Relaxed structures from a DFT study of a Si vacancy near the interface of HfO2 on Si(001)

They can include metastable forms and reference structures, such as a clean host or a free molecule. Learned potentials proposed many of the starting structures, and made any amorphous part.

A periodic cell (H8Hf78O180Si207, charge +2), relaxed in HSE06:
473
Lattice="10.8885 10.8885 0 -10.8885 10.8885 0 -0.3885 -0.5417 31.6355" pbc="T T T"
O 1.362 9.355 0.178
O 1.351 20.241 0.178
O 1.217 4.135 0.273
O 1.222 15.031 0.311
Si -3.234 8.38 0.383
Si 7.657 8.383 0.401
Si 0.186 10.475 0.417
Si -5.511 10.7 0.437
Si 0.192 21.377 0.422
Si 2.427 3.063 0.544
Si 5.386 10.716 0.453
Si 2.437 13.958 0.564
Si 0.009 5.175 0.654
Si 2.415 8.219 0.705
Si 7.472 14.067 0.747
Si 5.859 15.852 0.728
Si 0.016 16.072 0.692
Si 2.411 19.111 0.705
Si -3.424 14.069 0.761
Si -5.04 15.852 0.754
Si 1.267 1.311 1.694
Si -1.541 9.467 1.695
Si 9.355 9.479 1.698
Si 1.264 12.195 1.687
Si -4.332 12.215 1.847
Si -1.552 4.017 1.927
Si 3.991 4.087 1.937
Si -4.164 6.788 1.892
Si 6.722 6.79 1.907
Si -6.937 9.495 1.89
Si 3.954 9.496 1.891
Si 6.572 12.225 1.856
Si -1.558 14.907 1.942
Si 4.012 14.986 1.941
Si 1.163 6.735 1.969
Si 1.176 17.636 1.991
Si -2.85 10.858 3.114
Si 8.051 10.869 3.119
Si -0.13 2.599 3.153
Si -5.574 8.117 3.23
Si -0.239 8.137 3.203
Si 5.31 8.119 3.239
Si -8.306 10.903 3.188
Si 2.579 10.898 3.187
Si -0.129 13.483 3.155
Si -0.23 19.047 3.21
Si 2.61 5.432 3.276
Si -2.804 5.465 3.288
Si -5.648 13.533 3.288
Si 5.266 13.548 3.297
Si 2.63 16.33 3.284
Si -2.809 16.356 3.304
Si 1.221 4.005 4.535
Si -4.194 9.504 4.528
Si 1.183 9.504 4.513
Si 6.702 9.512 4.521
Si -1.502 12.177 4.538
Si 9.394 12.188 4.548
Si 1.231 14.899 4.524
Si 1.191 20.414 4.526
Si -6.936 6.806 4.633
Si 3.939 6.793 4.623
Si -6.984 12.195 4.639
Si 3.919 12.199 4.622
Si -4.234 14.941 4.568
Si 6.679 14.955 4.583
Si -1.479 6.785 4.658
Si -1.472 17.692 4.654
Si -2.832 2.687 5.92
Si -0.103 5.378 5.933
Si 5.297 5.402 5.947
Si -2.877 8.149 5.942
Si -8.33 8.175 5.924
Si 2.542 8.15 5.919
Si 8.022 8.171 5.938
Si -5.567 10.833 5.922
Si -0.159 10.83 5.917
Si 5.333 10.839 5.913
Si 10.74 10.855 5.933
Si -2.854 13.565 5.896
Si 2.576 13.583 5.937
Si -0.089 16.287 5.916
Si 2.553 2.686 5.96
Si -5.571 5.421 5.956
Si 1.223 12.199 7.244
Si -1.48 14.931 7.236
Si 1.202 1.326 7.308
Si -1.461 4.031 7.302
Si 3.932 4.041 7.31
Si 1.228 6.747 7.303
Si -4.224 6.798 7.312
Si 6.667 6.79 7.263
Si -6.944 9.5 7.29
Si -1.51 9.476 7.301
Si 3.946 9.486 7.25
Si 9.386 9.508 7.305
Si -4.215 12.205 7.277
Si 6.68 12.217 7.276
Si 3.949 14.945 7.296
Si 1.243 17.662 7.291
Si -2.845 5.408 8.616
Si 5.286 8.121 8.618
Si 2.595 10.85 8.596
Si -8.3 10.866 8.643
Si -5.579 13.561 8.649
Si -0.106 13.576 8.577
Si 5.31 13.568 8.642
Si -2.834 16.315 8.573
Si -0.135 19.027 8.64
Si -0.106 2.686 8.707
Si 2.577 5.389 8.687
Si -5.603 8.149 8.676
Si -0.153 8.102 8.652
Si -2.873 10.835 8.653
Si 8.029 10.87 8.665
Si 2.612 16.318 8.662
Si 1.256 9.474 9.946
Si -1.435 12.198 9.905
Si -4.178 14.962 9.926
Si -1.49 1.334 10.037
Si -4.207 4.064 9.971
Si -1.508 6.73 10.018
Si 3.956 6.757 9.998
Si -9.65 9.5 9.994
Si 6.618 9.499 9.973
Si -6.956 12.21 10.029
Si 3.92 12.206 9.983
Si 1.241 14.917 9.962
Si -1.494 17.648 9.97
Si 1.279 4.013 10.118
Si -6.935 6.785 10.053
Si -4.262 9.516 10.059
Si -2.74 13.615 11.191
Si 5.335 5.383 11.321
Si -2.925 8.065 11.349
Si 2.596 8.129 11.333
Si 7.981 8.113 11.281
Si -0.083 10.854 11.279
Si -0.086 16.302 11.301
Si -0.091 -0.022 11.369
Si -2.852 2.734 11.351
Si -5.57 5.376 11.366
Si -0.144 5.38 11.408
Si -8.306 8.172 11.392
Si -5.625 10.91 11.448
Si 5.261 10.855 11.356
Si 2.569 13.557 11.361
Si 2.689 2.649 11.528
Si -1.474 9.459 12.52
Si 9.362 9.462 12.577
Si 6.614 12.292 12.637
Si -4.148 12.405 12.564
Si -1.435 14.939 12.628
Si 1.281 6.743 12.688
Si 6.653 6.744 12.676
Si 3.887 9.501 12.741
Si 1.207 12.201 12.739
Si 3.948 14.902 12.709
Si 1.252 17.627 12.699
Si -1.512 4.039 12.802
Si -4.258 6.704 12.79
Si -6.998 9.51 12.838
Si 1.235 1.298 12.853
Si -6.709 14.902 12.863
Si -2.826 10.914 13.717
Si 8.024 10.907 13.83
Si -0.157 8.133 13.916
Si -3.032 16.046 13.937
Si -0.348 18.838 13.911
Si 2.667 5.351 14.048
Si 5.283 8.12 14.037
Si -5.685 8.038 14.125
Si -0.13 13.607 14.089
Si 5.283 13.569 14.117
Si -4.703 14.145 14.127
Si 2.638 16.266 14.085
Si -0.13 2.696 14.186
Si -2.885 5.361 14.198
Si 2.548 10.869 14.16
Si -8.455 10.731 14.293
Si -4.193 9.583 15.014
Si 6.684 9.585 15.161
Si -1.737 12.31 15.229
Si 0.978 20.1 15.346
Si -1.606 1.265 15.359
Si -1.42 6.797 15.362
Si 3.823 6.857 15.435
Si 1.05 9.503 15.384
Si -1.61 17.439 15.368
Si 1.298 4.095 15.495
Si 3.96 12.192 15.541
Si 1.286 14.935 15.483
Si -4.287 4.006 15.589
Si -6.994 6.683 15.646
Si -3.725 13.284 16.163
Si 8.046 8.252 16.433
Si -2.791 8.371 16.384
Si -7.566 11.594 16.36
Si -0.664 10.702 16.535
Si 1.92 7.69 16.613
Si 10.339 10.459 16.574
Si -5.366 10.797 16.593
Si 1.885 18.388 16.635
Si 0.317 5.887 16.675
Si 5.529 10.874 16.739
Si 0.221 16.647 16.685
Si 7.68 13.158 16.771
Si 2.845 2.965 16.922
Si 2.895 13.836 16.88
O -4.429 12.085 17.055
H -3.49 14.434 17.081
Si 5.143 16.056 17.104
Si 4.708 5.5 17.157
O 9.135 9.39 17.204
O -1.774 9.552 17.16
O -6.728 14.882 17.151
O -3.857 7.604 17.29
O 6.623 11.985 17.309
O 6.901 7.618 17.363
O 4.023 14.877 17.577
O -5.659 9.743 17.83
O -8.241 10.953 17.761
H -2.536 2.817 17.975
H 2.263 8.06 18.002
O 4.965 9.918 17.971
O -0.344 11.338 18.015
H 2.008 18.87 18.035
O -0.167 0.184 18.069
O -0.036 5.422 18.18
O -0.137 16.241 18.209
O 2.305 13.202 18.265
O 2.403 2.717 18.487
O -5.135 5.72 18.524
O 5.417 5.87 18.508
Hf -4.877 7.953 18.992
Hf 5.892 8.078 19.043
Hf -7.134 10.024 19.319
Hf -1.687 10.23 19.296
Hf 9.165 10.212 19.286
Hf 1.164 1.309 19.435
O -3.129 8.907 19.39
O 7.653 8.972 19.42
O -6.998 7.888 19.468
Hf 0.945 12.314 19.457
O 3.836 7.965 19.623
O 1.634 10.332 19.553
O -0.198 2.748 19.746
Hf 3.635 10.07 19.732
O -0.391 13.721 19.786
Hf -0.752 4.793 19.913
O -2.292 6.103 19.896
O -2.861 11.767 19.864
O 8.059 11.767 19.873
O -6.583 11.957 19.889
O -2.398 16.991 19.893
O 4.308 12.004 19.958
O -4.961 13.939 20.02
Hf -0.834 15.726 19.99
O 5.954 13.911 20.124
Hf 3.907 14.1 20.218
O -0.774 8.76 20.305
O -8.854 10.353 20.322
Hf -6.974 14.078 20.288
O -5.428 9.724 20.408
O -0.905 19.61 20.373
Hf -4.043 4.949 20.477
O 2.452 15.494 20.48
Hf -4.092 15.809 20.538
O -2.354 3.708 20.582
O 2.493 4.645 20.56
O 5.457 9.78 20.641
O -0.393 0.337 20.668
O 6.417 7.106 20.709
O -2.423 14.641 20.728
O -4.377 7.13 20.773
O -0.448 11.273 20.783
Hf -4.708 11.731 20.753
Hf 6.23 11.83 20.801
O 2.116 2.045 21.1
O 4.805 5.066 21.137
O 2.05 12.909 21.055
O 4.797 16.009 21.052
Hf 3.288 17.553 21.072
Hf 3.332 6.665 21.19
Hf -2.499 7.843 21.169
Hf -2.654 18.717 21.195
Hf -1.628 1.968 21.337
Hf -1.743 12.864 21.403
O 0.287 5.296 21.525
Hf 0.824 9.602 21.484
Hf 0.604 20.409 21.539
O 1.505 7.667 21.614
O 2.911 10.119 21.649
O 0.303 16.173 21.558
O 1.462 18.573 21.578
O -3.316 9.88 21.849
O 7.601 9.874 21.907
O -6.661 7.899 22.225
O -3.679 12.747 22.205
O 7.382 12.787 22.225
Hf 1.616 3.895 22.301
O -6.778 13.737 22.299
O 3.967 13.839 22.252
Hf 1.636 14.722 22.291
O 4.403 7.721 22.383
O -0.213 2.827 22.534
O -3.993 4.92 22.504
O -1.771 6.367 22.458
O -5.875 11.128 22.477
O -1.765 17.315 22.456
O -0.258 13.705 22.551
O -3.98 15.839 22.551
Hf -5.207 9.111 22.716
O 5.214 11.435 22.658
O -0.735 8.761 22.842
Hf 5.659 9.173 22.806
Hf 3.154 11.794 22.764
Hf -7.773 11.856 22.768
O 3.022 16.414 22.916
O 3.032 5.467 22.979
Hf 0.132 6.796 23.015
O -9.618 10.788 23.019
Hf 0.147 17.646 23.042
O -0.656 19.67 23.04
Hf 4.975 15.471 23.21
O -3.466 7.989 23.272
O 7.365 7.973 23.261
O 1.036 10.677 23.277
O 9.372 11.565 23.322
Hf -5.882 15.439 23.293
O -1.729 11.7 23.425
O 2.074 2.356 23.726
Hf -2.313 9.761 23.709
O 1.995 13.176 23.688
Hf 8.577 9.775 23.764
Hf -3.064 6.017 24.032
Hf 0.236 1.498 24.068
O 0.848 5.073 24.057
Hf 0.172 12.4 24.113
Hf 6.71 12.428 24.114
O 0.867 15.949 24.08
Hf -3.048 16.918 24.08
Hf -3.986 12.45 24.205
O 1.613 7.757 24.369
O 6.656 10.394 24.425
O -4.243 10.453 24.354
O 5.905 14.171 24.406
O 1.644 18.649 24.358
O -5.181 6.054 24.476
O -7.615 10.699 24.52
O 3.301 10.657 24.493
O -4.891 14.167 24.456
O 5.751 6.022 24.555
O -5.897 8.636 24.721
O 4.969 8.625 24.802
O -0.957 6.673 24.86
O -0.953 17.544 24.878
Hf 2.604 6.035 24.98
Hf 2.619 16.914 24.962
O 3.695 4.297 25.125
O 3.648 15.171 25.07
O -2.343 4.434 25.224
Hf 1.646 9.612 25.283
O -2.331 15.329 25.276
Hf -9.193 9.549 25.356
O 0.231 2.86 25.52
O 5.102 12.25 25.629
O -5.678 12.251 25.633
O 0.244 13.772 25.57
O -2.075 9.628 25.695
O 8.839 9.623 25.743
O -10.172 11.266 25.716
O 7.977 12.427 25.722
Hf -0.378 4.821 25.78
O 0.728 11.325 25.809
O -2.803 12.452 25.831
Hf -0.354 15.714 25.82
O -3.24 7.041 25.851
Hf -6.093 10.312 25.874
Hf 4.76 10.3 25.944
O -3.228 17.967 25.877
Hf -5.202 7.301 26.099
Hf 5.68 7.287 26.142
Hf -6.459 13.92 26.425
Hf 4.392 13.939 26.397
O -7.209 6.864 26.483
O 3.655 6.869 26.511
O 1.411 5.675 26.563
Hf -1.482 7.789 26.58
O 1.432 16.596 26.572
Hf -1.467 18.677 26.612
O 0.323 8.753 26.729
O -7.797 9.49 26.804
O 3.037 9.535 26.804
O 0.361 19.618 26.755
Hf -3.066 3.292 26.867
O -4.918 4.199 26.9
O -4.914 15.103 26.943
O -4.67 9.216 27.032
Hf -3.048 14.224 26.954
O 6.225 9.22 27.078
Hf 0.509 1.834 27.345
O 2.538 2.708 27.332
O -1.084 3.407 27.35
Hf 8.028 10.754 27.345
Hf -2.849 10.772 27.351
Hf 0.51 12.738 27.392
O 2.537 13.61 27.355
O -1.062 14.32 27.415
O -0.989 6.011 27.52
O -0.97 16.91 27.554
O -1.038 0.516 27.854
O -1.044 11.408 27.894
O -6.379 11.222 27.954
O 4.512 11.204 27.982
O 7.122 12.581 28.015
O -4.749 6.748 28.108
O 6.12 6.758 28.149
O -3.766 12.603 28.056
Hf 2.394 17.587 28.147
Hf 2.352 6.672 28.151
O -1.985 8.931 28.217
O 8.934 8.932 28.242
O -9.424 11.121 28.506
O 1.445 11.125 28.576
O -3.036 4.321 28.744
O 3.695 5.286 28.69
Hf -0.056 9.739 28.709
O 3.724 16.182 28.664
Hf -0.044 20.642 28.72
Hf 3.128 9.948 28.842
Hf -7.733 9.951 28.846
O -6.137 13.846 28.771
O 4.768 13.847 28.77
O -3.046 15.238 28.793
Hf -5.001 4.9 28.892
Hf -5.023 15.802 28.927
Hf -0.773 4.634 29.028
O -9.225 8.493 29.009
O 1.645 8.472 28.992
O 0.556 2.973 29.063
O 0.588 13.892 29.118
Hf -0.717 15.554 29.075
Hf 2.527 3.614 29.162
O 1.223 5.361 29.193
O -6.518 8.417 29.217
Hf -4.526 8.481 29.19
Hf 6.348 8.499 29.227
O -3.953 10.445 29.186
O 6.959 10.454 29.211
Hf 2.559 14.521 29.181
O 1.263 16.284 29.209
O 4.364 8.445 29.262
Hf -5.239 12.062 29.294
Hf 5.664 12.064 29.299
O -3.397 7.362 30.487
O 7.488 7.365 30.506
O -0.655 10.235 30.537
O 10.265 10.282 30.541
O -6.45 10.831 30.644
O 4.464 10.864 30.669
O -8.096 13.305 30.742
O -5.5 4.851 30.804
O 2.813 13.334 30.766
O -5.524 15.738 30.832
O -1.088 5.103 30.92
H -3.613 13.197 30.913
H 7.287 13.186 30.9
O -1.065 16.023 30.957
H 2.674 7.007 31.178
H 2.671 17.898 31.181
O -4.791 9.011 31.574
O 6.105 9.021 31.593

A periodic cell (H8Hf78O180Si207, charge +1, net moment 1 μB), relaxed in HSE06:
473
Lattice="10.8885 10.8885 0 -10.8885 10.8885 0 -0.3885 -0.5417 31.6355" pbc="T T T"
O 1.379 9.362 0.179
O 1.372 20.247 0.18
O 1.227 4.139 0.277
O 1.232 15.034 0.315
Si -3.222 8.387 0.386
Si 7.67 8.39 0.402
Si 0.198 10.477 0.416
Si -5.496 10.71 0.441
Si 0.205 21.377 0.418
Si 2.437 3.065 0.547
Si 5.406 10.727 0.461
Si 2.446 13.961 0.566
Si 0.017 5.178 0.654
Si 2.432 8.225 0.707
Si 5.873 15.854 0.728
Si 0.024 16.075 0.69
Si 2.428 19.115 0.709
Si -3.409 14.072 0.765
Si 7.487 14.07 0.753
Si -5.026 15.855 0.752
Si 1.277 1.313 1.695
Si -1.526 9.471 1.7
Si 9.371 9.482 1.701
Si 1.274 12.198 1.69
Si -1.539 4.022 1.934
Si 4.005 4.09 1.936
Si -4.153 6.792 1.895
Si 6.734 6.795 1.907
Si -6.921 9.501 1.895
Si 3.97 9.503 1.894
Si -4.318 12.221 1.855
Si 6.59 12.231 1.869
Si -1.546 14.912 1.948
Si 4.025 14.988 1.943
Si 1.176 6.74 1.968
Si 1.187 17.639 1.991
Si -2.835 10.863 3.12
Si 8.069 10.873 3.127
Si -0.116 2.603 3.159
Si -5.56 8.121 3.236
Si -0.224 8.141 3.208
Si 5.325 8.124 3.243
Si -8.294 10.908 3.191
Si 2.592 10.903 3.192
Si -0.116 13.488 3.161
Si -0.215 19.05 3.215
Si 2.623 5.436 3.277
Si -2.792 5.471 3.294
Si -5.635 13.54 3.294
Si 5.279 13.554 3.305
Si 2.642 16.334 3.286
Si -2.798 16.362 3.308
Si 1.237 4.009 4.539
Si -4.179 9.508 4.534
Si 1.197 9.508 4.52
Si 6.717 9.516 4.528
Si -1.488 12.181 4.546
Si 1.246 14.903 4.531
Si 1.205 20.418 4.533
Si -4.195 4.071 4.592
Si -6.922 6.809 4.639
Si 3.953 6.797 4.627
Si -6.972 12.2 4.644
Si 3.932 12.204 4.629
Si 9.411 12.192 4.556
Si -4.221 14.946 4.575
Si -1.465 6.79 4.663
Si -1.459 17.697 4.66
Si -0.132 -0.029 5.943
Si -2.816 2.692 5.928
Si -0.088 5.383 5.939
Si -8.316 8.18 5.932
Si -2.861 8.155 5.949
Si 2.557 8.154 5.926
Si 8.036 8.176 5.947
Si -5.553 10.838 5.928
Si -0.144 10.834 5.926
Si 5.347 10.842 5.92
Si -2.841 13.57 5.904
Si 2.59 13.588 5.946
Si -0.075 16.291 5.923
Si 2.568 2.692 5.968
Si -5.556 5.426 5.966
Si 5.31 5.408 5.955
Si -1.466 14.936 7.245
Si 1.218 1.332 7.318
Si -1.444 4.035 7.31
Si 3.947 4.046 7.32
Si 1.244 6.75 7.311
Si -4.207 6.803 7.321
Si 6.68 6.794 7.273
Si -6.929 9.507 7.299
Si -1.494 9.48 7.311
Si 3.962 9.488 7.259
Si 9.4 9.512 7.315
Si -4.202 12.21 7.286
Si 1.237 12.203 7.254
Si 6.695 12.22 7.285
Si 3.965 14.948 7.307
Si 1.256 17.667 7.3
Si -2.824 5.413 8.626
Si 5.3 8.124 8.631
Si 2.611 10.853 8.605
Si -0.094 13.58 8.587
Si -2.821 16.319 8.584
Si -0.087 2.693 8.719
Si 2.594 5.395 8.7
Si -0.137 8.106 8.661
Si -5.586 8.155 8.684
Si -2.858 10.839 8.661
Si -8.282 10.875 8.655
Si 8.044 10.874 8.677
Si -5.564 13.567 8.66
Si 5.327 13.57 8.653
Si 2.626 16.322 8.67
Si -0.122 19.031 8.652
Si -1.424 12.203 9.917
Si -4.166 14.968 9.94
Si -1.473 1.34 10.046
Si -4.187 4.068 9.98
Si -1.485 6.731 10.032
Si 3.972 6.761 10.015
Si -9.634 9.507 10.002
Si 1.273 9.477 9.957
Si 6.634 9.502 9.988
Si -6.94 12.22 10.046
Si 3.938 12.205 9.995
Si 1.255 14.921 9.971
Si -1.483 17.654 9.983
Si 1.298 4.019 10.134
Si -6.919 6.79 10.061
Si -4.247 9.522 10.07
Si -2.732 13.617 11.206
Si 5.353 5.389 11.341
Si 2.612 8.135 11.349
Si 7.989 8.113 11.302
Si -0.07 10.857 11.286
Si -0.074 16.304 11.31
Si -0.072 -0.013 11.38
Si -2.83 2.743 11.363
Si -5.554 5.378 11.373
Si -0.114 5.39 11.432
Si -2.908 8.066 11.355
Si -8.288 8.179 11.399
Si 5.272 10.851 11.375
Si 2.583 13.558 11.367
Si -5.606 10.919 11.462
Si 2.713 2.665 11.551
Si -1.457 9.456 12.528
Si 9.377 9.47 12.582
Si 6.63 12.299 12.64
Si -4.141 12.418 12.592
Si -1.428 14.946 12.639
Si 1.317 6.745 12.72
Si 6.652 6.757 12.707
Si 1.223 12.201 12.747
Si 3.963 14.903 12.714
Si 1.268 17.632 12.701
Si -1.484 4.043 12.82
Si -4.241 6.705 12.797
Si -6.984 9.519 12.848
Si 3.908 9.49 12.767
Si 1.255 1.308 12.865
Si -6.693 14.925 12.898
Si -2.812 10.912 13.718
Si 8.039 10.917 13.833
Si -0.137 8.137 13.925
Si -0.326 18.848 13.914
Si -3.024 16.05 13.952
Si 2.727 5.403 14.111
Si -5.669 8.041 14.128
Si 5.252 8.085 14.094
Si -0.12 13.606 14.09
Si 5.296 13.568 14.125
Si 2.651 16.267 14.087
Si -0.091 2.712 14.213
Si -2.865 5.365 14.208
Si 2.555 10.864 14.169
Si -4.688 14.164 14.168
Si -8.431 10.75 14.308
Si -4.179 9.584 15.02
Si 6.687 9.584 15.14
Si -1.717 12.299 15.23
Si -1.586 1.273 15.362
Si -1.395 6.796 15.373
Si 1.07 9.493 15.404
Si -1.594 17.444 15.359
Si 0.998 20.112 15.352
Si 1.351 4.118 15.518
Si 3.973 12.186 15.548
Si 1.298 14.935 15.483
Si -4.272 4.006 15.593
Si -6.981 6.685 15.647
Si 3.913 6.797 15.605
Si -3.69 13.276 16.183
Si 8.058 8.261 16.404
Si -2.777 8.366 16.384
Si -7.544 11.628 16.377
Si -0.647 10.693 16.534
Si 1.961 7.692 16.627
Si 10.345 10.46 16.577
Si -5.353 10.8 16.6
Si 1.897 18.391 16.634
Si 0.349 5.901 16.689
Si 5.548 10.86 16.741
Si 0.232 16.652 16.678
Si 7.693 13.155 16.775
Si 2.907 13.836 16.88
Si 2.893 3.015 16.979
Si 5.157 5.301 17.093
O -4.399 12.073 17.067
H -3.421 14.404 17.118
Si 5.153 16.056 17.103
O 9.138 9.391 17.197
O -1.766 9.55 17.163
O -3.851 7.601 17.287
O 6.91 7.623 17.32
O 6.638 11.978 17.309
O -6.725 14.883 17.406
O 4.033 14.878 17.58
O -5.649 9.743 17.837
O -8.23 10.944 17.752
H -2.529 2.816 17.981
H 2.189 8.107 18.028
O 4.984 9.903 17.972
O -0.342 11.34 18.016
H 2.022 18.864 18.037
O -0.175 0.173 18.078
O -0.037 5.423 18.186
O -0.135 16.246 18.2
O 2.313 13.212 18.269
O 2.343 2.69 18.5
O -5.128 5.723 18.525
O 5.62 5.802 18.585
Hf -4.873 7.956 18.984
Hf 5.899 8 19.009
Hf -7.137 10.027 19.315
Hf -1.695 10.236 19.293
Hf 9.142 10.198 19.283
Hf 1.138 1.296 19.436
O -3.133 8.908 19.386
O 7.639 8.95 19.407
Hf 0.949 12.31 19.449
O -6.992 7.892 19.468
O 3.854 7.943 19.607
O 1.645 10.336 19.552
Hf 3.653 10.049 19.72
O -0.227 2.737 19.751
O -0.38 13.729 19.787
Hf -0.756 4.789 19.91
O -2.297 6.102 19.893
O -2.872 11.773 19.857
O 8.046 11.761 19.871
O -6.617 11.967 19.88
O 4.303 11.999 19.947
O -2.397 17.014 19.887
O -4.981 13.913 20.032
Hf -0.844 15.735 19.975
O 5.946 13.914 20.117
Hf -7.01 14.094 20.22
Hf 3.901 14.097 20.203
O -0.777 8.765 20.298
O -8.861 10.345 20.322
O -5.434 9.752 20.423
O -0.907 19.604 20.364
O 2.463 4.648 20.548
Hf -4.048 4.952 20.471
O 2.451 15.495 20.477
Hf -4.125 15.831 20.463
O -2.366 3.709 20.583
O -0.414 0.325 20.676
O 6.41 7.128 20.744
O 5.447 9.787 20.661
Hf -4.727 11.794 20.733
O -2.447 14.645 20.664
O -4.381 7.139 20.773
O -0.452 11.279 20.776
Hf 6.219 11.828 20.797
O 2.091 2.042 21.097
O 4.783 5.067 21.104
O 2.049 12.908 21.051
O 4.794 16.014 21.051
Hf 3.294 17.56 21.074
Hf 3.321 6.657 21.166
Hf -2.499 7.845 21.166
Hf -2.655 18.711 21.193
Hf -1.638 1.967 21.332
Hf -1.745 12.883 21.376
O 0.276 5.285 21.53
Hf 0.824 9.6 21.471
O 0.296 16.17 21.548
Hf 0.596 20.404 21.534
O 1.494 7.662 21.6
O 2.909 10.115 21.642
O 1.459 18.568 21.576
O -3.292 9.861 21.843
O 7.607 9.864 21.901
O -6.662 7.917 22.221
O -3.667 12.767 22.192
O 7.373 12.787 22.22
O 3.967 13.836 22.242
Hf 1.621 3.885 22.295
O -6.819 13.759 22.261
Hf 1.63 14.72 22.277
O 4.378 7.716 22.377
O -0.219 2.819 22.535
O -3.999 4.918 22.502
O -1.776 6.366 22.455
O -5.854 11.177 22.481
O -0.269 13.71 22.546
O -3.998 15.854 22.513
O -1.768 17.305 22.455
Hf -5.196 9.131 22.688
O 5.21 11.438 22.661
Hf -7.777 11.866 22.741
O -0.735 8.753 22.837
Hf 5.654 9.152 22.783
Hf 3.153 11.79 22.751
O 3.023 16.414 22.912
O 3.025 5.465 22.965
Hf 0.13 6.789 23.007
O -9.625 10.78 23.019
Hf 0.142 17.639 23.035
O -0.662 19.663 23.037
Hf 4.971 15.463 23.204
O -3.475 7.985 23.273
O 7.362 7.967 23.267
O 1.029 10.668 23.271
O 9.357 11.563 23.331
Hf -5.886 15.436 23.251
O -1.734 11.696 23.422
O 2.073 2.344 23.725
Hf -2.308 9.755 23.701
O 1.989 13.17 23.675
Hf 8.569 9.767 23.759
Hf -3.071 6.016 24.025
Hf 0.231 1.489 24.06
O 0.847 5.067 24.055
Hf 0.166 12.395 24.098
Hf 6.706 12.42 24.106
O 0.865 15.943 24.071
Hf -3.066 16.902 24.058
Hf -3.996 12.442 24.18
O -4.244 10.444 24.34
O 1.61 7.752 24.362
O 6.647 10.386 24.42
O -4.906 14.157 24.421
O 5.901 14.165 24.406
O 1.642 18.643 24.354
O -5.191 6.046 24.476
O 5.737 6.011 24.543
O -7.612 10.689 24.499
O 3.294 10.653 24.488
O -5.896 8.631 24.713
O 4.962 8.613 24.794
O -0.961 6.667 24.856
O -0.953 17.536 24.874
Hf 2.606 6.027 24.965
Hf 2.617 16.907 24.952
O 3.684 4.287 25.111
O 3.64 15.162 25.064
O -2.348 4.428 25.219
Hf -9.191 9.548 25.337
Hf 1.642 9.609 25.268
O -2.337 15.317 25.261
O 0.227 2.852 25.516
O -5.681 12.247 25.623
O 5.1 12.242 25.624
O 0.239 13.764 25.559
O -2.079 9.621 25.693
O 8.832 9.614 25.74
O -10.173 11.26 25.714
O 7.97 12.419 25.724
Hf -0.381 4.814 25.771
O 0.722 11.32 25.8
O -2.821 12.444 25.82
Hf -0.362 15.707 25.807
O -3.245 7.032 25.852
Hf -6.093 10.307 25.856
Hf 4.764 10.29 25.927
O -3.233 17.947 25.871
Hf -5.209 7.299 26.089
Hf 5.677 7.276 26.13
Hf -6.469 13.915 26.407
Hf 4.389 13.932 26.388
O -7.215 6.856 26.481
O 3.652 6.856 26.507
O 1.408 5.667 26.552
Hf -1.486 7.783 26.573
O 1.426 16.582 26.562
Hf -1.473 18.668 26.6
O 0.319 8.748 26.724
O 0.358 19.61 26.747
O -7.796 9.488 26.792
O 3.038 9.523 26.794
Hf -3.071 3.288 26.859
O -4.925 4.193 26.897
Hf -3.055 14.216 26.94
O -4.921 15.094 26.929
O -4.668 9.217 27.024
O 6.224 9.212 27.07
Hf 0.506 1.827 27.338
O 2.534 2.701 27.326
O -1.09 3.398 27.346
Hf -2.856 10.769 27.339
Hf 8.025 10.752 27.338
O 2.531 13.603 27.348
Hf 0.505 12.731 27.38
O -1.069 14.31 27.405
O -0.99 6.005 27.516
O -0.973 16.901 27.547
O -1.039 0.506 27.849
O -6.381 11.221 27.947
O -1.048 11.399 27.886
O 4.509 11.199 27.974
O 7.124 12.582 28.017
O -4.756 6.746 28.107
Hf 2.338 6.657 28.135
O 6.111 6.753 28.146
O -3.764 12.601 28.052
Hf 2.376 17.571 28.133
O -1.991 8.922 28.214
O 8.931 8.922 28.237
O -9.425 11.112 28.502
O 1.443 11.116 28.567
O -3.041 4.322 28.738
O 3.687 5.282 28.691
Hf -0.061 9.732 28.7
O 3.713 16.178 28.667
Hf -0.044 20.631 28.706
Hf -7.731 9.943 28.829
Hf 3.125 9.936 28.819
O -6.141 13.844 28.768
O 4.761 13.843 28.767
O -3.051 15.235 28.782
Hf -5.009 4.897 28.886
Hf -5.031 15.794 28.917
Hf -0.781 4.626 29.022
O -9.219 8.481 28.997
O 1.646 8.46 28.98
O 0.551 2.963 29.06
O 0.579 13.882 29.111
Hf -0.73 15.543 29.066
Hf 2.523 3.606 29.156
O 1.216 5.349 29.186
O -6.497 8.438 29.232
Hf -4.51 8.48 29.182
Hf 6.359 8.496 29.218
O -3.949 10.446 29.18
O 6.96 10.451 29.201
Hf 2.551 14.512 29.174
O 1.251 16.271 29.202
O 4.38 8.464 29.281
Hf -5.242 12.059 29.286
Hf 5.658 12.059 29.291
O -3.386 7.368 30.491
O 7.499 7.371 30.507
O -0.647 10.227 30.535
O 10.274 10.268 30.535
O -6.433 10.848 30.654
O 4.49 10.888 30.686
O -8.095 13.305 30.741
O -5.489 4.848 30.803
O 2.812 13.333 30.764
O -5.509 15.737 30.828
O -1.083 5.097 30.919
H -3.598 13.198 30.919
H 7.303 13.186 30.909
O -1.062 16.014 30.953
H 2.689 7.013 31.181
H 2.689 17.902 31.185
O -4.774 9.021 31.584
O 6.124 9.031 31.604
